Relaxed crystal structures

Pr3Au6Sn5 (Pmmn), relaxed in r2SCAN:
{"group": "Pmmn", "origin": 2, "cell": {"a": 4.576, "b": 13.607, "c": 10.476}, "sites": [["Pr", "2a", 0.25, 0.25, 0.2441], ["Pr", "4e", 0.25, 0.5691, 0.2456], ["Au", "2b", 0.25, 0.75, 0.0359], ["Au", "2b", 0.25, 0.75, 0.4526], ["Au", "4e", 0.25, 0.1033, 0.9791], ["Au", "4e", 0.25, 0.583, 0.6216], ["Sn", "2a", 0.25, 0.25, 0.7826], ["Sn", "4e", 0.25, 0.1116, 0.5225], ["Sn", "4e", 0.25, 0.5868, 0.8767]]}

Ti2SnH3 (P4/nmm), relaxed in r2SCAN:
{"group": "P4/nmm", "origin": 2, "cell": {"a": 3.014, "c": 14.904}, "sites": [["Ti", "2c", 0.25, 0.25, 0.0784], ["Ti", "2c", 0.25, 0.25, 0.7643], ["Sn", "2c", 0.25, 0.25, 0.3803], ["H", "2a", 0.75, 0.25, 0], ["H", "4f", 0.75, 0.25, 0.1582]]}

Zr2SnH3 (P4/nmm), relaxed in r2SCAN:
{"group": "P4/nmm", "origin": 2, "cell": {"a": 3.232, "c": 15.268}, "sites": [["Zr", "2c", 0.25, 0.25, 0.0849], ["Zr", "2c", 0.25, 0.25, 0.7434], ["Sn", "2c", 0.25, 0.25, 0.3982], ["H", "2a", 0.75, 0.25, 0], ["H", "4f", 0.75, 0.25, 0.1707]]}

Zr2SnH3 (P-3m1), relaxed in r2SCAN:
{"group": "P-3m1", "cell": {"a": 3.338, "c": 16.003}, "sites": [["Zr", "2d", "1/3", "2/3", 0.0897], ["Zr", "2c", 0, 0, 0.2702], ["Sn", "2d", "1/3", "2/3", 0.5815], ["H", "2d", "1/3", "2/3", 0.2207], ["H", "2d", "1/3", "2/3", 0.9571], ["H", "2c", 0, 0, 0.1372]]}

Ti2SnH3 (I4/mmm), relaxed in r2SCAN:
{"group": "I4/mmm", "cell": {"a": 3.084, "c": 27.216}, "sites": [["Sn", "4e", 0, 0, 0.0527], ["Ti", "4e", 0, 0, 0.377], ["Ti", "4e", 0, 0, 0.2083], ["H", "8g", 0, 0.5, 0.1653], ["H", "4d", 0, 0.5, 0.25]]}

Ti5Sn3H8 (P4/mmm), relaxed in r2SCAN:
{"group": "P4/mmm", "cell": {"a": 3.05, "c": 19.461}, "sites": [["Ti", "1a", 0, 0, 0], ["Ti", "2h", 0.5, 0.5, 0.1183], ["Ti", "2g", 0, 0, 0.2377], ["Sn", "2h", 0.5, 0.5, 0.3425], ["Sn", "1d", 0.5, 0.5, 0.5], ["H", "4i", 0, 0.5, 0.0593], ["H", "4i", 0, 0.5, 0.1787]]}

Hf5Sn3H8 (P4/mmm), relaxed in r2SCAN:
{"group": "P4/mmm", "cell": {"a": 3.163, "c": 20.733}, "sites": [["Hf", "1a", 0, 0, 0], ["Hf", "2h", 0.5, 0.5, 0.1239], ["Hf", "2g", 0, 0, 0.2495], ["Sn", "2h", 0.5, 0.5, 0.3521], ["Sn", "1d", 0.5, 0.5, 0.5], ["H", "4i", 0, 0.5, 0.0618], ["H", "4i", 0, 0.5, 0.1863]]}

SrGaSnH (P3m1), relaxed in r2SCAN:
{"group": "P3m1", "cell": {"a": 4.447, "c": 5.164}, "sites": [["Sr", "1a", 0, 0, 0], ["Ga", "1c", "2/3", "1/3", 0.5971], ["Sn", "1b", "1/3", "2/3", 0.4532], ["H", "1c", "2/3", "1/3", 0.9295]]}

BaGaSnH (P3m1), relaxed in r2SCAN:
{"group": "P3m1", "cell": {"a": 4.561, "c": 5.387}, "sites": [["Ba", "1a", 0, 0, 0], ["Ga", "1c", "2/3", "1/3", 0.5828], ["Sn", "1b", "1/3", "2/3", 0.4581], ["H", "1c", "2/3", "1/3", 0.9015]]}

Hf5Sn3H8 (P4/mmm), relaxed in r2SCAN:
{"group": "P4/mmm", "cell": {"a": 3.175, "c": 40.985}, "sites": [["Sn", "2h", 0.5, 0.5, 0.0351], ["Hf", "2g", 0, 0, 0.0847], ["Hf", "2h", 0.5, 0.5, 0.1487], ["Hf", "2g", 0, 0, 0.211], ["Hf", "2h", 0.5, 0.5, 0.2732], ["Hf", "2g", 0, 0, 0.3369], ["Sn", "2h", 0.5, 0.5, 0.3879], ["Sn", "2h", 0.5, 0.5, 0.4601], ["H", "4i", 0, 0.5, 0.1171], ["H", "4i", 0, 0.5, 0.18], ["H", "4i", 0, 0.5, 0.2421], ["H", "4i", 0, 0.5, 0.3047]]}

Hf5Sn3H8 (P-3m1), relaxed in r2SCAN:
{"group": "P-3m1", "cell": {"a": 3.264, "c": 22.142}, "sites": [["Hf", "1a", 0, 0, 0], ["Hf", "2d", "1/3", "2/3", 0.1274], ["Hf", "2d", "1/3", "2/3", 0.7443], ["Sn", "2c", 0, 0, 0.3633], ["Sn", "1b", 0, 0, 0.5], ["H", "2c", 0, 0, 0.0937], ["H", "2d", "1/3", "2/3", 0.0335], ["H", "2d", "1/3", "2/3", 0.2204], ["H", "2d", "1/3", "2/3", 0.8387]]}
